Relaxed structures from a DFT study of the aqueous equilibrium [In(H2O)6]³⁺ + C6H15NO3 ⇌ [In(C6H15NO3)(H2O)3]³⁺ + 3 H2O; ligand, in any protonation state: triethanolamine

They can include metastable forms and fragments. Learned potentials proposed many of the starting structures.

A dissolved species (6 C, 25 H, 1 In, 1 N and 8 O atoms, charge +3, singlet), relaxed in B3LYP-D4 in a continuum of water:
41
pbc="F F F"
In 0.87 -0.23 -2.06
N -1.111 0.643 1.362
C -1.15 2.024 0.731
C -0.157 2.13 -0.416
O -0.458 1.186 -1.415
C -0.651 0.677 2.792
C 0.833 0.982 2.895
O 1.628 -0.012 2.246
C -2.407 -0.094 1.159
C -2.32 -1.557 1.548
O -1.162 -2.123 0.928
H -2.173 2.19 0.372
H -0.931 2.765 1.509
H -0.23 3.161 -0.81
H 0.869 2.012 -0.021
H -0.853 -0.303 3.238
H -1.249 1.433 3.317
H 1.09 1.939 2.423
H 1.095 1.046 3.963
H -2.639 0.003 0.092
H -3.185 0.415 1.744
H -3.24 -2.05 1.197
H -2.255 -1.691 2.638
O 2.182 -1.784 -2.998
O 0.025 -0.121 -4.142
O 2.205 -0.407 -0.311
O -0.479 -1.918 -1.615
O 2.443 1.169 -2.884
H 2.694 -1.245 -0.274
H 2.273 -2.608 -2.487
H -0.771 -1.992 -0.658
H 0.112 -0.937 -4.665
H 3.013 1.558 -2.198
H 1.527 -0.866 2.698
H 2.077 1.921 -3.381
H -0.144 -2.793 -1.871
H 1.897 -0.216 0.622
H -0.413 0.09 0.843
H 3.088 -1.484 -3.187
H -1.025 -3.028 1.249
H -0.918 0.117 -4.174

A dissolved species (6 C, 25 H, 1 In, 1 N and 8 O atoms, charge +3, singlet), relaxed in B3LYP-D4 in a continuum of water:
41
pbc="F F F"
In 1.621 -0.729 -1.64
N -1.481 0.52 0.791
C -2.097 -0.539 1.687
C -1.041 -1.263 2.495
O -0.151 -1.973 1.611
C -1.587 1.883 1.428
C -0.661 2.905 0.799
O 0.675 2.378 0.759
C -1.96 0.481 -0.634
C -1.736 -0.874 -1.304
O -0.435 -1.427 -1.05
H -2.811 -0.04 2.352
H -2.652 -1.245 1.061
H -1.547 -1.971 3.165
H -0.455 -0.556 3.103
H -2.635 2.204 1.355
H -1.324 1.742 2.484
H -0.975 3.174 -0.221
H -0.697 3.813 1.418
H -3.03 0.726 -0.638
H -1.41 1.261 -1.168
H -2.481 -1.617 -0.99
H -1.83 -0.732 -2.387
O 1.416 -1.082 -3.646
O 2.233 -2.87 -1.297
O 1.975 -0.559 0.557
O 1.136 1.424 -1.657
O 3.839 -0.307 -1.709
H 1.05 -0.297 -4.081
H 4.168 0.286 -1.011
H 1.326 -1.103 1.073
H 1.784 1.963 -2.14
H 1.495 -3.505 -1.302
H 0.086 -2.832 1.993
H 4.141 0.077 -2.55
H 2.715 -3.032 -0.468
H 1.872 0.355 0.881
H 1.033 1.832 -0.748
H -0.407 -1.861 -0.162
H -0.471 0.338 0.744
H 1.308 3.051 1.05

A dissolved species (6 C, 21 H, 1 In, 1 N and 6 O atoms, charge +3, singlet), relaxed in B3LYP-D4 in a continuum of water:
35
pbc="F F F"
In -0.596 -0.588 -0.658
N 0.756 0.652 0.817
C 1.955 1.118 0.066
C 1.602 1.609 -1.323
O 0.87 0.548 -1.969
C -0.036 1.811 1.317
C -1.469 1.431 1.626
O -2.004 0.825 0.432
C 1.155 -0.233 1.947
C 1.516 -1.628 1.48
O 0.397 -2.11 0.71
H 2.652 0.276 -0.022
H 2.456 1.921 0.629
H 2.523 1.809 -1.887
H 0.983 2.517 -1.307
H -0.036 2.586 0.54
H 0.445 2.227 2.216
H -2.045 2.335 1.864
H -1.549 0.72 2.461
H 2.005 0.214 2.486
H 0.308 -0.301 2.641
H 1.665 -2.279 2.352
H 2.421 -1.647 0.857
O -2.048 0.023 -2.277
O -2.249 -2.063 -0.237
O -0.037 -2.178 -2.154
H 0.495 0.845 -2.816
H -2.888 0.453 0.594
H 0.609 -2.955 0.277
H -1.769 -0.22 -3.177
H -2.235 0.978 -2.306
H -3.138 -1.747 -0.474
H -2.304 -2.343 0.693
H 0.366 -1.855 -2.978
H -0.775 -2.753 -2.42

A dissolved species (6 C, 23 H, 1 In, 1 N and 7 O atoms, charge +3, singlet), relaxed in B3LYP-D4 in a continuum of water:
38
pbc="F F F"
In 2.072 -0.792 0.264
N -1.565 0.639 -0.064
C -1.312 1.698 0.97
C -0.077 1.359 1.789
O 1.057 1.122 0.933
C -2.39 1.105 -1.237
C -1.588 1.995 -2.163
O -0.456 1.26 -2.644
C -2.062 -0.667 0.52
C -1.175 -1.833 0.133
O 0.117 -1.78 0.774
H -2.201 1.776 1.61
H -1.167 2.648 0.443
H 0.144 2.192 2.47
H -0.207 0.445 2.38
H -3.273 1.629 -0.848
H -2.709 0.202 -1.771
H -2.245 2.281 -2.999
H -1.254 2.916 -1.659
H -3.08 -0.838 0.148
H -2.114 -0.562 1.61
H -0.986 -1.858 -0.947
H -1.669 -2.769 0.429
O 3.835 0.132 -0.191
O 2.351 -1.2 2.455
O 1.336 -0.657 -1.822
O 2.719 -2.9 -0.105
H 4.314 0.338 0.626
H 2.007 -3.515 -0.354
H 0.98 -1.491 -2.173
H 3.046 -1.85 2.662
H 0.098 1.85 -3.178
H 1.413 1.947 0.562
H 0.682 0.046 -2.071
H -0.643 0.453 -0.475
H 0.03 -1.919 1.733
H 2.562 -0.406 2.976
H 3.409 -2.996 -0.785

A dissolved species with 12 outer waters (6 C, 45 H, 1 In, 1 N and 18 O atoms, charge +3, singlet), relaxed in B3LYP-D4 in a continuum of water:
71
pbc="F F F"
In 0.501 0.359 0.543
N 1.845 1.105 2.408
C 3.036 1.787 1.842
C 2.67 2.649 0.65
O 1.972 1.818 -0.282
C 1.037 2.044 3.231
C -0.433 1.674 3.221
O -0.839 1.637 1.849
C 2.239 -0.084 3.205
C 2.636 -1.25 2.32
O 1.573 -1.439 1.39
H 3.748 1.019 1.514
H 3.527 2.398 2.617
H 3.588 3.034 0.182
H 2.035 3.503 0.934
H 1.143 3.052 2.811
H 1.421 2.066 4.263
H -1.01 2.44 3.759
H -0.616 0.695 3.692
H 3.065 0.178 3.887
H 1.375 -0.381 3.814
H 2.756 -2.152 2.939
H 3.58 -1.066 1.783
O -0.881 1.278 -0.955
O -1.094 -1.093 0.983
O 1.16 -0.707 -1.344
H 1.722 2.319 -1.123
H -1.807 1.385 1.748
H 1.64 -2.28 0.855
H -1.272 0.678 -1.625
H -1.577 1.944 -0.717
H -1.917 -1.074 0.427
H -0.885 -2.037 1.186
H 1.094 -0.158 -2.168
H 0.597 -1.497 -1.531
O 1.683 -3.649 -0.1
H 0.969 -3.512 -0.755
H 2.493 -3.339 -0.566
O -3.402 1.152 1.379
H -3.491 0.335 0.851
H -3.412 1.873 0.709
O -0.747 -3.741 1.554
H 0.154 -4.023 1.314
H -0.875 -4.012 2.476
O 3.636 -2.067 -1.258
H 2.863 -1.469 -1.358
H 3.962 -2.213 -2.159
O -4.245 3.246 -2.868
H -4.814 2.475 -3.021
H -3.664 3.278 -3.645
O -1.769 -0.519 -2.881
H -1.36 -1.401 -2.718
H -2.421 -0.639 -3.589
O -0.438 -2.836 -2.028
H -1.201 -3.259 -1.554
H -0.222 -3.418 -2.772
O -2.513 -3.79 -0.549
H -1.994 -3.938 0.275
H -2.948 -4.632 -0.752
O -2.865 3.054 -0.526
H -3.369 3.154 -1.374
H -2.645 3.952 -0.234
O 1.42 3.019 -2.529
H 1.075 2.249 -3.041
H 0.678 3.639 -2.464
O -3.342 -1.135 -0.483
H -3.287 -2.116 -0.532
H -2.988 -0.831 -1.342
O 0.664 0.643 -3.657
H -0.26 0.309 -3.626
H 1.045 0.315 -4.486

A dissolved species with 12 outer waters (6 C, 49 H, 1 In, 1 N and 20 O atoms, charge +3, singlet), relaxed in B3LYP-D4 in a continuum of water:
77
pbc="F F F"
In 0.827 1.254 -1.072
N -2.149 1.436 2.011
C -2.165 2.874 1.539
C -0.994 3.115 0.591
O -0.946 2.068 -0.35
C -1.746 1.273 3.447
C -0.262 1.523 3.655
O 0.529 0.67 2.839
C -3.431 0.726 1.671
C -3.33 -0.779 1.804
O -2.264 -1.27 0.995
H -3.117 3.034 1.02
H -2.125 3.536 2.413
H -1.149 4.099 0.112
H -0.053 3.176 1.164
H -1.983 0.246 3.744
H -2.355 1.962 4.047
H 0.015 2.556 3.403
H -0.041 1.365 4.723
H -3.659 0.993 0.632
H -4.221 1.122 2.324
H -4.296 -1.197 1.473
H -3.179 -1.091 2.848
O 2.577 0.175 -1.944
O -0.034 0.961 -3.096
O 1.999 1.391 0.817
O 0.113 -0.761 -0.403
O 1.667 3.187 -1.749
H 2.759 0.756 0.783
H 2.249 -0.539 -2.56
H -0.712 -0.752 0.134
H 0.289 0.098 -3.471
H 2.085 3.652 -0.973
H 0.452 -0.281 3.104
H 2.395 3.025 -2.41
H -0.057 -1.441 -1.118
H 1.439 1.124 1.611
H -1.427 0.977 1.428
H 3.141 -0.229 -1.234
H -1.961 -2.137 1.373
H -1.02 0.92 -3.004
O -2.989 -1.63 -1.656
H -2.904 -0.694 -1.944
H -2.806 -1.572 -0.69
O -2.578 1.092 -2.19
H -2.138 1.563 -1.424
H -3.234 1.705 -2.553
O 0.513 -1.982 3.399
H 0.743 -2.292 4.287
H -0.215 -2.569 3.08
O -1.345 -3.53 2.095
H -0.84 -3.997 1.382
H -1.97 -4.173 2.463
O -0.517 -2.729 -2.089
H -0.354 -3.437 -1.426
H -1.472 -2.47 -2.026
O 1.914 -2.341 -6.112
H 1.514 -1.839 -6.84
H 2.868 -2.307 -6.29
O 0.241 -4.364 0.042
H 0.983 -3.797 0.364
H 0.6 -5.261 -0.037
O 1.222 -1.342 -3.655
H 1.475 -1.709 -4.536
H 0.64 -1.998 -3.207
O 2.647 4.097 0.583
H 3.598 4.286 0.618
H 2.554 3.167 0.883
O 3.798 -0.578 0.324
H 3.28 -1.35 0.67
H 4.729 -0.725 0.548
O 1.897 -2.366 1.002
H 1.598 -2.292 1.936
H 1.292 -1.751 0.526
O 3.522 2.323 -3.482
H 4.442 2.592 -3.34
H 3.43 1.458 -3.029

A dissolved species with 12 outer waters (6 C, 51 H, 1 In, 1 N and 21 O atoms, charge +3, singlet), relaxed in B3LYP-D4 in a continuum of water:
80
pbc="F F F"
In 0.259 1.262 -1.147
N -1.992 1.069 2.218
C -2.091 2.569 1.984
C -0.979 3.103 1.093
O -1.061 2.58 -0.207
C -1.587 0.727 3.628
C -0.191 1.185 3.993
O 0.766 0.505 3.187
C -3.274 0.384 1.807
C -3.234 -1.131 1.853
O -2.177 -1.632 1.04
H -3.064 2.757 1.515
H -2.081 3.062 2.964
H -1.104 4.202 1.076
H 0.003 2.904 1.554
H -1.647 -0.361 3.733
H -2.329 1.191 4.29
H -0.074 2.275 3.886
H -0.04 0.931 5.054
H -3.478 0.726 0.785
H -4.064 0.755 2.473
H -4.208 -1.478 1.471
H -3.129 -1.509 2.882
O 1.616 -0.267 -1.956
O -0.609 1.831 -3.122
O 1.427 0.958 0.674
O 0.371 -1.971 1.993
O 1.844 2.721 -1.71
H 2.26 0.423 0.59
H 1.516 -1.15 -1.512
H -0.575 -1.923 1.718
H -0.801 1.085 -3.75
H 2.691 2.577 -1.207
H 1.657 0.466 3.633
H 2.091 2.63 -2.674
H 0.513 -1.113 2.451
H 1.081 0.843 1.599
H -1.262 0.708 1.587
H 1.661 -0.381 -2.942
H -2.395 -2.55 0.707
H -1.464 2.309 -2.954
O -1.318 -0.283 -1.093
H -1.464 -0.912 -1.844
H -1.601 -0.755 -0.267
O 1.729 -0.251 -4.621
H 2.204 -0.911 -5.146
H 0.772 -0.324 -4.865
O 4.207 2.283 -0.448
H 4.169 1.402 -0.021
H 4.391 2.905 0.272
O -2.657 -4.034 0.034
H -1.89 -4.16 -0.576
H -2.587 -4.748 0.687
O -1.832 -2.085 -3.04
H -2.775 -2.313 -3.044
H -1.362 -2.878 -2.674
O 1.348 -2.52 -0.502
H 1.049 -2.262 0.41
H 2.199 -2.968 -0.376
O -2.695 3.246 -2.133
H -3.531 2.764 -2.044
H -2.187 3.059 -1.285
O -0.951 -0.249 -4.806
H -1.502 -0.178 -5.6
H -1.314 -0.996 -4.269
O 3.75 -0.382 0.451
H 3.683 -1.044 1.181
H 3.675 -0.896 -0.368
O 3.224 0.141 4.127
H 3.303 -0.056 5.073
H 3.334 -0.725 3.669
O -0.542 -4.042 -1.711
H 0.204 -3.557 -1.27
H -0.157 -4.839 -2.105
O 3.25 -2.118 2.524
H 2.323 -2.393 2.39
H 3.749 -2.933 2.687
O 2.57 2.358 -4.266
H 2.107 2.936 -4.891
H 2.279 1.444 -4.492
